Relaxed structures from a DFT study of gaseous PdCp(NH2); name: amido(cyclopentadienyl)palladium

They can include metastable forms and fragments. An ion may have rearranged or come apart. Learned potentials proposed many of the starting structures.

The neutral form of PdCp(NH2) (5 C, 7 H, 1 N and 1 Pd atoms, singlet), relaxed in ωB97X-D3(BJ):
14
pbc="F F F"
Pd -0.086 -0.096 1.116
C -0.515 1.353 -0.488
C 0.874 1.485 -0.295
C 1.546 0.329 -0.894
C 0.586 -0.574 -1.279
C -0.727 -0.008 -0.908
H -1.283 2.091 -0.262
H 1.38 2.378 0.075
H 2.627 0.191 -0.945
H 0.744 -1.564 -1.708
H -1.689 -0.443 -1.182
N -0.863 -1.433 2.237
H -0.779 -2.41 1.977
H -1.816 -1.3 2.558

The cation of PdCp(NH2) (5 C, 7 H, 1 N and 1 Pd atoms, charge +1, doublet), relaxed in ωB97X-D3(BJ):
14
pbc="F F F"
Pd 0.146 0.963 0.343
C 1.225 -0.937 -0.16
C 1.12 -0.184 -1.343
C -0.285 -0.091 -1.738
C -1.053 -0.709 -0.76
C -0.124 -1.143 0.299
H 2.138 -1.229 0.359
H 1.956 0.218 -1.918
H -0.654 0.407 -2.635
H -2.138 -0.802 -0.73
H -0.412 -1.676 1.208
N -0.566 1.622 1.99
H -1.227 1.16 2.605
H -0.125 2.401 2.479

The anion of PdCp(NH2) (5 C, 7 H, 1 N and 1 Pd atoms, charge -1, doublet), relaxed in ωB97X-D3(BJ):
14
pbc="F F F"
Pd -0.788 -0.431 0.898
C -0.474 1.417 -0.602
C 0.933 1.552 -0.385
C 1.567 0.387 -0.842
C 0.571 -0.494 -1.355
C -0.692 0.163 -1.259
H -1.223 2.199 -0.451
H 1.419 2.397 0.112
H 2.632 0.157 -0.751
H 0.745 -1.478 -1.799
H -1.631 -0.177 -1.704
N -1.029 -1.536 2.535
H -0.234 -1.963 2.999
H -1.797 -2.194 2.602

The neutral form of Pd(NH2) (2 H, 1 N and 1 Pd atoms, doublet), relaxed in ωB97X-D3(BJ):
4
pbc="F F F"
Pd -0.712 0.536 -1.426
N -0.105 0.022 0.362
H 0.797 0.425 0.603
H 0.02 -0.983 0.46

The cation of Pd(NH2) (2 H, 1 N and 1 Pd atoms, charge +1, triplet), relaxed in ωB97X-D3(BJ):
4
pbc="F F F"
Pd -0.785 0.552 -1.476
N 0.091 -0.064 0.168
H 0.754 0.49 0.712
H -0.06 -0.978 0.596

The anion of Pd(NH2) (2 H, 1 N and 1 Pd atoms, charge -1, singlet), relaxed in ωB97X-D3(BJ):
4
pbc="F F F"
Pd -0.679 0.506 -1.426
N -0.14 0.033 0.442
H 0.792 0.436 0.56
H 0.026 -0.975 0.424
